Relaxed surfaces of ZrTi3O8 (C222)

Miller indices refer to the conventional cell with roughly a = 5.5 Å, b = 9.8 Å, c = 5.5 Å. A slab's termination, or an adsorbate's site, needn't be the most stable one. Unless it was free, the lattice is the bulk crystal's, which may come from another functional.

A (101) slab (48 O, 18 Ti and 6 Zr atoms), relaxed in r2SCAN:
72
Lattice="7.6642 0 0 0 9.9126 0 0 0 24.7219" pbc="T T F"
O 3.924 4.545 7.232
O 7.598 4.539 7.261
O 7.658 0.734 7.471
O 1.931 2.861 7.47
O 5.757 2.877 7.523
Zr 1.936 4.984 7.609
O 5.759 6.778 7.574
O 1.929 6.974 7.609
Ti 5.752 4.949 7.701
O 3.847 0.66 7.84
Ti 7.652 2.485 7.765
Ti 3.865 2.503 7.858
Ti 5.782 7.334 9.332
Ti 1.905 7.368 9.363
O 7.659 7.737 9.413
O 3.851 7.756 9.446
O 5.722 9.31 9.412
Ti 3.845 9.694 9.417
Zr 0.006 9.906 9.352
O 0.002 2.198 9.544
O 1.928 5.29 9.545
O 5.748 5.257 9.491
O 1.959 9.325 9.453
O 3.849 2.689 9.566
O 3.818 0.596 11.164
O 0.035 0.501 11.388
O 1.888 6.923 11.367
O 5.789 7.015 11.378
Ti 3.768 2.552 11.495
O 5.766 2.842 11.543
O 1.903 2.896 11.476
Ti 1.897 4.938 11.493
Ti 7.651 2.453 11.556
O 0.063 4.46 11.551
O 3.761 4.51 11.621
Zr 5.752 4.953 11.557
O 5.83 9.466 13.101
Ti 1.939 7.409 13.165
Ti 5.823 7.509 13.227
O 3.825 7.798 13.179
O 0.023 7.852 13.246
O 1.863 9.416 13.171
Ti 0.03 9.895 13.229
Zr 3.839 9.91 13.165
O 3.802 2.058 13.343
O 1.891 5.457 13.333
O 0.038 1.966 13.355
O 5.773 5.552 13.558
O 3.842 0.301 15.23
O 7.662 0.334 15.177
O 1.924 7.154 15.178
O 5.741 7.646 15.156
O 1.932 2.781 15.309
O 5.739 2.8 15.276
O 3.868 4.353 15.31
O 7.631 4.369 15.269
Ti 5.745 4.738 15.305
Ti 0.022 2.412 15.359
Ti 3.809 2.377 15.39
Zr 1.92 4.95 15.37
O 5.743 5.617 16.882
Ti 5.725 7.459 16.864
Ti 1.939 7.441 16.957
Ti 3.839 9.905 17.021
Zr 7.655 0.028 17.113
O 3.832 1.821 17.148
O 7.661 2.018 17.113
O 3.834 7.834 17.199
O 1.932 5.69 17.251
O 7.659 7.817 17.251
O 1.992 9.495 17.461
O 5.666 9.502 17.49

A (111) slab (24 O, 9 Ti and 3 Zr atoms), relaxed in r2SCAN with the first 12 atoms held:
36
Lattice="5.6475 0 0 -2.5956 7.2113 0 0 0 24.5857" pbc="T T F"
O 1.104 0.413 11.074
O -0.234 3.98 11.206
Ti 2.824 1.043 11.835
Ti 1.526 4.602 11.876
O 2.535 2.952 12.003
O 1.196 6.543 11.986
O 4.543 1.714 12.56
O 3.286 5.184 12.58
Zr 0 0 12.749
Ti -1.298 3.606 12.749
O 1.856 0.668 13.511
O 0.517 4.259 13.494
O 1.288 4.572 7.54
O 2.467 0.873 7.622
O 3.843 3.416 8.233
O 2.585 7.055 8.246
Ti 4.004 1.431 8.402
Ti 2.743 5.093 8.408
Ti 1.311 0.482 9.041
O 0.262 2.061 8.959
O -1.064 5.802 8.971
Zr 0.032 4.082 9.065
O 3.186 1.156 9.951
O 1.905 4.76 9.973
O 4.119 3.509 14.656
O 2.748 7.146 14.76
Ti 0.244 4.224 15.519
Ti 1.518 0.541 15.565
O 1.277 2.464 15.603
O -0.037 6.122 15.552
Zr 3.175 3.17 16.31
Ti 1.88 6.799 16.283
O 1.958 4.86 16.421
O 3.268 1.095 16.517
O 0.385 0.119 17.043
O -0.736 3.834 17.015
